Relaxed structures: Fm-3m LuN(100) on P21/c TaON(100)

5 cells of LuN(100) on 2 of TaON(100), with [031] along [011]; the film is strained by −1.9% and −4.6% in the plane and +1.2% along its normal. The learned potential PET-MAD placed the film on the substrate, for up to three pairs of terminations. DFT then relaxed up to 6 Å on each side of the interface, with the rest of the substrate held and the rest of the film rigid, and the same atoms of each slab alone.

The interface (50 Lu, 82 N, 32 O and 32 Ta atoms), relaxed in r2SCAN+rVV10:
196
Lattice="5.0313 5.1739 0 -5.0313 5.1739 0 0 0 56" pbc="T T F"
O 1.349 2.797 6.707
O -3.862 5.383 6.707
O 1.169 5.383 6.707
O 1.348 7.971 6.707
Ta -2.874 6.575 7.849
Ta 2.157 6.575 7.849
Ta 0.358 3.987 7.852
Ta 0.358 9.161 7.852
N -1.252 2.757 8.442
N -1.264 5.346 8.44
N 3.767 5.346 8.44
N -1.252 7.931 8.442
N 1.22 2.645 9.195
N -3.737 5.233 9.194
N 1.295 5.233 9.194
N 1.22 7.819 9.195
Ta -0.277 1.399 9.809
Ta -2.238 3.986 9.807
Ta 2.793 3.986 9.807
Ta -0.277 6.573 9.809
O -1.636 2.288 10.935
O -0.88 4.875 10.933
O 4.152 4.875 10.933
O -1.636 7.462 10.935
O 0.858 1.373 11.587
O -3.372 3.96 11.586
O 1.659 3.96 11.586
O 0.857 6.547 11.587
Ta 0.225 4.829 12.691
Ta -2.74 7.416 12.691
Ta 2.291 7.416 12.691
Ta 0.225 10.003 12.691
N -1.226 3.582 13.422
N -1.29 6.169 13.422
N 3.742 6.169 13.422
N -1.226 8.756 13.422
N 1.226 3.473 13.982
N -3.742 6.06 13.982
N 1.29 6.06 13.982
N 1.226 8.647 13.982
Ta -0.225 2.226 14.713
Ta -2.291 4.813 14.713
Ta 2.74 4.813 14.713
Ta -0.225 7.4 14.713
O -1.652 3.083 15.837
O -0.864 5.67 15.837
O 4.168 5.67 15.837
O -1.652 8.257 15.837
O 0.864 2.208 16.455
O -3.379 4.795 16.455
O 1.652 4.795 16.455
O 0.864 7.382 16.455
Ta 0.225 0.478 17.579
Ta -2.74 3.065 17.579
Ta 2.291 3.065 17.579
Ta 0.225 5.652 17.579
N -1.29 1.818 18.31
N -1.226 4.405 18.31
N 3.805 4.405 18.31
N -1.29 6.992 18.31
N 1.29 1.709 18.869
N -3.805 4.296 18.869
N 1.226 4.296 18.869
N 1.29 6.883 18.869
Ta -0.225 3.049 19.601
Ta -2.291 5.636 19.601
Ta 2.74 5.636 19.601
Ta -0.225 8.223 19.601
O -0.857 1.325 20.718
O -1.656 3.909 20.717
O 3.37 3.912 20.718
O -0.858 6.497 20.715
O 0.876 8.196 21.35
O 0.88 3.02 21.369
O -3.395 5.607 21.358
O 1.632 5.607 21.361
Ta 0.259 1.329 22.483
Ta -2.776 3.907 22.47
Ta 2.251 3.916 22.487
Ta 0.259 6.505 22.476
N -1.28 2.645 23.088
N -1.223 5.227 23.093
N 3.803 5.229 23.083
N -1.311 7.806 23.077
N 1.264 7.765 23.828
N 1.248 2.595 23.9
N -3.781 5.168 23.852
N 1.258 5.189 23.879
Ta -0.338 3.949 24.426
Ta -2.205 6.503 24.412
Ta 2.849 6.517 24.411
Ta -0.335 9.096 24.405
O -1.34 2.651 25.603
O -1.321 5.171 25.625
O 3.79 5.177 25.634
O -1.157 7.698 25.584
Lu -1.831 3.639 27.63
Lu -0.855 6.756 27.645
N -2.896 5.733 27.939
Lu 2.213 5.678 27.941
N 1.176 7.789 27.852
Lu 0.114 9.898 27.904
Lu 1.166 2.61 28.011
N 0.203 4.664 27.954
N -0.834 1.589 28.108
N 3.164 3.628 28.093
Lu -2.835 5.697 30.246
Lu 1.167 7.791 30.22
Lu -0.861 1.598 30.3
N 1.168 2.611 30.297
Lu 3.198 3.623 30.297
N -1.863 3.658 30.326
Lu 0.133 4.697 30.253
N 2.161 5.723 30.269
N -0.835 6.741 30.319
N 0.171 9.847 30.272
N -0.846 1.577 32.669
Lu 1.167 2.612 32.669
Lu -1.852 3.647 32.669
N 3.179 3.647 32.669
N 0.16 4.681 32.669
N -2.858 5.716 32.669
Lu 2.173 5.716 32.669
Lu -0.846 6.751 32.669
N 1.167 7.786 32.669
Lu 0.161 9.855 32.669
Lu -0.846 1.577 35.054
N 1.167 2.612 35.054
N -1.852 3.647 35.054
Lu 3.179 3.647 35.054
Lu 0.16 4.681 35.054
Lu -2.858 5.716 35.054
N 2.173 5.716 35.054
N -0.846 6.751 35.054
Lu 1.167 7.786 35.054
N 0.161 9.855 35.054
N -0.846 1.577 37.44
Lu 1.167 2.612 37.44
Lu -1.852 3.647 37.44
N 3.179 3.647 37.44
N 0.16 4.681 37.44
N -2.858 5.716 37.44
Lu 2.173 5.716 37.44
Lu -0.846 6.751 37.44
N 1.167 7.786 37.44
Lu 0.161 9.855 37.44
Lu -0.846 1.577 39.825
N 1.167 2.612 39.825
N -1.852 3.647 39.825
Lu 3.179 3.647 39.825
Lu 0.16 4.681 39.825
Lu -2.858 5.716 39.825
N 2.173 5.716 39.825
N -0.846 6.751 39.825
Lu 1.167 7.786 39.825
N 0.161 9.855 39.825
N -0.846 1.577 42.21
Lu 1.167 2.612 42.21
Lu -1.852 3.647 42.21
N 3.179 3.647 42.21
N 0.16 4.681 42.21
N -2.858 5.716 42.21
Lu 2.173 5.716 42.21
Lu -0.846 6.751 42.21
N 1.167 7.786 42.21
Lu 0.161 9.855 42.21
Lu -0.846 1.577 44.595
N 1.167 2.612 44.595
N -1.852 3.647 44.595
Lu 3.179 3.647 44.595
Lu 0.16 4.681 44.595
Lu -2.858 5.716 44.595
N 2.173 5.716 44.595
N -0.846 6.751 44.595
Lu 1.167 7.786 44.595
N 0.161 9.855 44.595
N -0.844 1.58 46.975
Lu 1.168 2.612 46.96
Lu -1.851 3.647 46.96
N 3.181 3.649 46.975
N 0.162 4.684 46.975
N -2.857 5.719 46.975
Lu 2.174 5.716 46.96
Lu -0.845 6.751 46.96
N 1.168 7.788 46.975
Lu 0.161 9.855 46.96
Lu -0.844 1.579 49.298
N 1.17 2.615 49.284
N -1.849 3.649 49.284
Lu 3.181 3.648 49.298
Lu 0.162 4.683 49.298
Lu -2.857 5.718 49.298
N 2.176 5.719 49.284
N -0.843 6.754 49.284
Lu 1.169 7.787 49.298
N 0.164 9.858 49.284

The strained slab of Fm-3m LuN(100) alone (50 Lu and 50 N atoms), relaxed in r2SCAN+rVV10:
100
Lattice="5.0313 5.1739 0 -5.0313 5.1739 0 0 0 34.56" pbc="T T F"
N -0.869 1.584 6.631
Lu 1.144 2.619 6.597
Lu -1.875 3.654 6.596
N 3.156 3.654 6.631
N 0.138 4.689 6.631
N -2.881 5.723 6.631
Lu 2.15 5.723 6.597
Lu -0.869 6.758 6.597
N 1.144 7.793 6.631
Lu 0.138 9.862 6.597
Lu -0.869 1.584 8.935
N 1.144 2.619 8.921
N -1.875 3.654 8.921
Lu 3.156 3.653 8.935
Lu 0.138 4.688 8.935
Lu -2.881 5.723 8.935
N 2.15 5.723 8.921
N -0.869 6.758 8.921
Lu 1.144 7.793 8.935
N 0.138 9.862 8.921
N -0.869 1.584 11.318
Lu 1.144 2.619 11.318
Lu -1.875 3.654 11.318
N 3.156 3.654 11.318
N 0.138 4.688 11.318
N -2.881 5.723 11.318
Lu 2.15 5.723 11.318
Lu -0.869 6.758 11.318
N 1.144 7.793 11.318
Lu 0.138 9.862 11.318
Lu -0.869 1.584 13.703
N 1.144 2.619 13.703
N -1.875 3.654 13.703
Lu 3.156 3.654 13.703
Lu 0.138 4.688 13.703
Lu -2.881 5.723 13.703
N 2.15 5.723 13.703
N -0.869 6.758 13.703
Lu 1.144 7.793 13.703
N 0.138 9.862 13.703
N -0.869 1.584 16.088
Lu 1.144 2.619 16.088
Lu -1.875 3.654 16.088
N 3.156 3.654 16.088
N 0.138 4.688 16.088
N -2.881 5.723 16.088
Lu 2.15 5.723 16.088
Lu -0.869 6.758 16.088
N 1.144 7.793 16.088
Lu 0.138 9.862 16.088
Lu -0.869 1.584 18.474
N 1.144 2.619 18.474
N -1.875 3.654 18.474
Lu 3.156 3.654 18.474
Lu 0.138 4.688 18.474
Lu -2.881 5.723 18.474
N 2.15 5.723 18.474
N -0.869 6.758 18.474
Lu 1.144 7.793 18.474
N 0.138 9.862 18.474
N -0.869 1.584 20.859
Lu 1.144 2.619 20.859
Lu -1.875 3.654 20.859
N 3.156 3.654 20.859
N 0.138 4.688 20.859
N -2.881 5.723 20.859
Lu 2.15 5.723 20.859
Lu -0.869 6.758 20.859
N 1.144 7.793 20.859
Lu 0.138 9.862 20.859
Lu -0.869 1.584 23.244
N 1.144 2.619 23.244
N -1.875 3.654 23.244
Lu 3.156 3.654 23.244
Lu 0.138 4.688 23.244
Lu -2.881 5.723 23.244
N 2.15 5.723 23.244
N -0.869 6.758 23.244
Lu 1.144 7.793 23.244
N 0.138 9.862 23.244
N -0.867 1.586 25.624
Lu 1.145 2.619 25.609
Lu -1.874 3.653 25.609
N 3.158 3.656 25.624
N 0.139 4.691 25.624
N -2.88 5.726 25.624
Lu 2.151 5.723 25.609
Lu -0.868 6.758 25.609
N 1.145 7.795 25.624
Lu 0.139 9.862 25.609
Lu -0.867 1.585 27.947
N 1.147 2.621 27.932
N -1.872 3.656 27.932
Lu 3.158 3.655 27.947
Lu 0.139 4.69 27.947
Lu -2.879 5.724 27.947
N 2.153 5.726 27.932
N -0.866 6.761 27.932
Lu 1.146 7.794 27.947
N 0.141 9.865 27.932
